Relaxed structures: R-3c TeO3(01-12) on Fm-3m HfO2(110)

2 cells of TeO3(01-12) on 3 of HfO2(110), with [2-1-10] along [001]; the film is strained by +3.2% and +3.1% in the plane and −0.1% along its normal. The learned potential PET-MAD placed the film on the substrate, for up to three pairs of terminations. DFT then relaxed up to 6 Å on each side of the interface, with the rest of the substrate held and the rest of the film rigid, and the same atoms of each slab alone.

The interface (33 Hf, 138 O and 24 Te atoms), relaxed in r2SCAN+rVV10:
195
Lattice="0 5.0379 0 -10.6871 0 0 0 0 56" pbc="T T F"
O -8.905 1.212 7.343
O -5.343 1.212 7.343
O -1.781 1.212 7.343
O -8.905 3.824 7.34
O -5.343 3.824 7.34
O -1.781 3.824 7.34
Hf -7.124 5.034 7.598
Hf -3.561 5.034 7.598
Hf 0.001 5.034 7.598
Hf -8.904 2.517 8.995
Hf -5.342 2.517 8.995
Hf -1.779 2.517 8.995
O -10.686 1.262 9.167
O -7.124 1.262 9.167
O -3.561 1.262 9.167
O -10.685 3.763 9.166
O -7.123 3.763 9.166
O -3.56 3.763 9.166
O -8.905 1.262 10.947
O -5.343 1.262 10.947
O -1.78 1.262 10.947
O -8.905 3.783 10.947
O -5.343 3.783 10.947
O -1.781 3.783 10.947
Hf -7.126 0 11.019
Hf -3.563 0 11.019
Hf -0.001 0 11.019
O -7.125 1.26 12.733
O -3.562 1.26 12.733
O 0 1.26 12.733
Hf -8.906 2.519 12.733
Hf -5.343 2.519 12.733
Hf -1.781 2.519 12.733
O -7.125 3.779 12.733
O -3.562 3.779 12.733
O 0 3.779 12.733
Hf -7.125 0 14.514
Hf -3.562 0 14.514
Hf 0 0 14.514
O -8.906 1.26 14.514
O -5.343 1.26 14.514
O -1.781 1.26 14.514
O -8.906 3.779 14.514
O -5.343 3.779 14.514
O -1.781 3.779 14.514
O -7.125 1.26 16.295
O -3.562 1.26 16.295
O 0 1.26 16.295
Hf -8.906 2.519 16.295
Hf -5.343 2.519 16.295
Hf -1.781 2.519 16.295
O -7.125 3.779 16.295
O -3.562 3.779 16.295
O 0 3.779 16.295
Hf -7.125 0 18.076
Hf -3.562 0 18.076
Hf 0 0 18.076
O -8.906 1.26 18.076
O -5.343 1.26 18.076
O -1.781 1.26 18.076
O -8.906 3.779 18.076
O -5.343 3.779 18.076
O -1.781 3.779 18.076
O -7.125 1.26 19.858
O -3.562 1.26 19.858
O 0 1.26 19.858
Hf -8.906 2.519 19.858
Hf -5.343 2.519 19.858
Hf -1.781 2.519 19.858
O -7.125 3.779 19.858
O -3.562 3.779 19.858
O 0 3.779 19.858
Hf -10.678 0.031 21.63
Hf -7.133 0.031 21.631
Hf -3.564 0.01 21.576
O -8.906 3.985 21.628
O -5.356 3.97 21.631
O -1.769 3.973 21.63
O -5.373 1.45 21.65
O -8.906 1.471 21.699
O -1.752 1.452 21.653
O -3.566 1.115 23.348
O -3.562 3.619 23.372
O -7.112 1.108 23.492
O -0.01 1.108 23.494
Hf -5.364 2.462 23.539
Hf -1.763 2.467 23.537
O -10.675 3.619 23.471
O -7.137 3.62 23.471
Hf -8.903 2.463 23.61
Hf -3.568 4.965 24.956
O -5.237 1.234 25.223
O -1.895 1.241 25.215
O -5.299 3.807 25.203
O -1.828 3.817 25.21
Hf -7.078 4.959 25.191
Hf -0.034 4.962 25.183
O -8.899 1.246 25.322
O -8.906 3.846 25.298
O -6.734 0.116 27.198
O -0.41 0.196 27.176
O -4.601 3.635 28.307
O -1.791 3.042 28.364
O -9.77 3.452 28.389
O -7.181 2.834 28.482
Te -3.451 2.054 28.885
Te -0.712 4.55 28.854
Te -6.195 4.562 28.855
Te -8.772 2.021 29.125
O -2.341 0.444 29.257
O -5.135 1.051 29.324
O -7.86 0.389 29.509
O -10.373 1.063 29.505
O -3.342 2.689 30.676
O -6.008 3.885 30.689
O -0.609 3.884 30.695
O -8.668 2.787 30.805
O -4.255 0.477 32.03
O -6.924 1.105 32.026
O -1.582 1.088 31.992
O -9.581 0.489 32.07
Te -3.2 2.039 32.497
Te -5.883 4.558 32.487
Te -0.53 4.559 32.492
Te -8.539 2.044 32.557
O -10.173 2.982 33.007
O -4.83 2.982 33.007
O -7.539 3.645 32.951
O -2.196 3.645 32.951
O -5.8 0.217 34.294
O -0.457 0.217 34.294
O -8.314 1.332 34.288
O -2.97 1.332 34.288
O -6.575 2.946 35.635
O -1.232 2.946 35.635
O -9.283 3.611 35.576
O -3.94 3.611 35.576
Te -8.245 2.035 36.063
Te -2.902 2.035 36.063
Te -5.57 4.555 36.064
Te -0.227 4.555 36.064
O -9.912 1.126 36.495
O -4.569 1.126 36.495
O -7.203 0.463 36.55
O -1.859 0.463 36.55
O -8.173 2.736 37.838
O -2.83 2.736 37.838
O -5.343 3.851 37.832
O 0 3.851 37.832
O -6.313 1.091 39.12
O -0.969 1.091 39.12
O -8.949 0.427 39.178
O -3.605 0.427 39.178
Te -7.944 2.036 39.608
Te -2.6 2.036 39.608
Te -10.618 4.554 39.607
Te -5.275 4.554 39.607
O -6.942 3.645 40.039
O -1.598 3.645 40.039
O -9.576 2.982 40.094
O -4.232 2.982 40.094
O -10.546 0.217 41.382
O -5.203 0.217 41.382
O -7.717 1.332 41.376
O -2.373 1.332 41.376
O -5.978 2.946 42.722
O -0.635 2.946 42.722
O -8.686 3.611 42.664
O -3.342 3.611 42.664
Te -10.322 4.553 43.135
Te -4.979 4.553 43.135
Te -7.639 2.032 43.204
Te -2.295 2.032 43.204
O -6.6 0.447 43.698
O -1.257 0.447 43.698
O -9.287 1.082 43.651
O -3.944 1.082 43.651
O -10.187 3.799 44.899
O -4.844 3.799 44.899
O -7.521 2.713 45.045
O -2.177 2.713 45.045
O -8.488 0.534 46.267
O -3.144 0.534 46.267
O -5.689 1.186 46.349
O -0.345 1.186 46.349
Te -10.087 4.575 46.601
Te -4.743 4.575 46.601
Te -7.405 2.079 46.923
Te -2.061 2.079 46.923
O -6.345 3.76 47.271
O -1.002 3.76 47.271
O -9.059 3.154 47.37
O -3.715 3.154 47.37
O -7.35 1.509 48.624
O -2.007 1.509 48.624

The strained slab of R-3c TeO3(01-12) alone (72 O and 24 Te atoms), relaxed in r2SCAN+rVV10:
96
Lattice="0 5.0379 0 -10.6871 0 0 0 0 35.84" pbc="T T F"
O -6.163 0.019 7.159
O -0.82 0.02 7.159
O -9.798 3.409 8.434
O -4.455 3.409 8.433
O -7.172 2.821 8.54
O -1.829 2.822 8.539
Te -6.106 4.5 8.841
Te -0.762 4.5 8.841
Te -8.765 1.996 9.169
Te -3.422 1.996 9.168
O -7.813 0.368 9.425
O -2.469 0.369 9.425
O -10.346 0.995 9.493
O -5.003 0.996 9.492
O -5.989 3.888 10.732
O -0.644 3.889 10.732
O -8.673 2.749 10.871
O -3.33 2.749 10.87
O -9.585 0.479 12.137
O -4.242 0.479 12.137
O -6.928 1.091 12.088
O -1.584 1.091 12.088
Te -8.539 2.034 12.628
Te -3.196 2.034 12.628
Te -5.878 4.551 12.552
Te -0.534 4.551 12.552
O -7.537 3.64 13.035
O -2.193 3.64 13.035
O -10.171 2.977 13.091
O -4.827 2.977 13.091
O -5.798 0.212 14.378
O -0.454 0.212 14.378
O -8.311 1.327 14.372
O -2.968 1.327 14.372
O -6.573 2.941 15.719
O -1.23 2.941 15.719
O -9.281 3.605 15.66
O -3.937 3.605 15.66
Te -8.243 2.03 16.147
Te -2.899 2.03 16.147
Te -5.568 4.55 16.148
Te -0.224 4.55 16.148
O -7.2 0.458 16.635
O -1.857 0.458 16.635
O -9.91 1.121 16.579
O -4.566 1.121 16.579
O -8.171 2.731 17.922
O -2.827 2.731 17.922
O -10.684 3.846 17.916
O -5.341 3.846 17.916
O -6.31 1.086 19.204
O -0.967 1.086 19.204
O -8.946 0.422 19.262
O -3.603 0.422 19.262
Te -7.941 2.03 19.692
Te -2.598 2.03 19.692
Te -10.616 4.549 19.691
Te -5.272 4.549 19.691
O -6.939 3.64 20.123
O -1.596 3.64 20.123
O -9.573 2.977 20.179
O -4.23 2.977 20.179
O -10.544 0.212 21.466
O -5.2 0.212 21.466
O -7.714 1.327 21.46
O -2.37 1.327 21.46
O -8.684 3.605 22.748
O -3.34 3.605 22.748
O -5.976 2.941 22.806
O -0.632 2.941 22.806
Te -10.32 4.548 23.219
Te -4.976 4.548 23.219
Te -7.636 2.027 23.288
Te -2.293 2.027 23.288
O -9.285 1.077 23.735
O -3.941 1.077 23.735
O -6.598 0.442 23.782
O -1.254 0.442 23.782
O -10.185 3.794 24.983
O -4.841 3.794 24.983
O -7.518 2.708 25.13
O -2.175 2.708 25.13
O -8.485 0.529 26.351
O -3.142 0.529 26.351
O -5.686 1.18 26.433
O -0.342 1.18 26.433
Te -10.084 4.57 26.685
Te -4.741 4.57 26.685
Te -7.402 2.074 27.007
Te -2.059 2.074 27.007
O -6.343 3.755 27.355
O -0.999 3.755 27.355
O -9.056 3.149 27.454
O -3.713 3.149 27.454
O -7.348 1.503 28.708
O -2.004 1.503 28.708
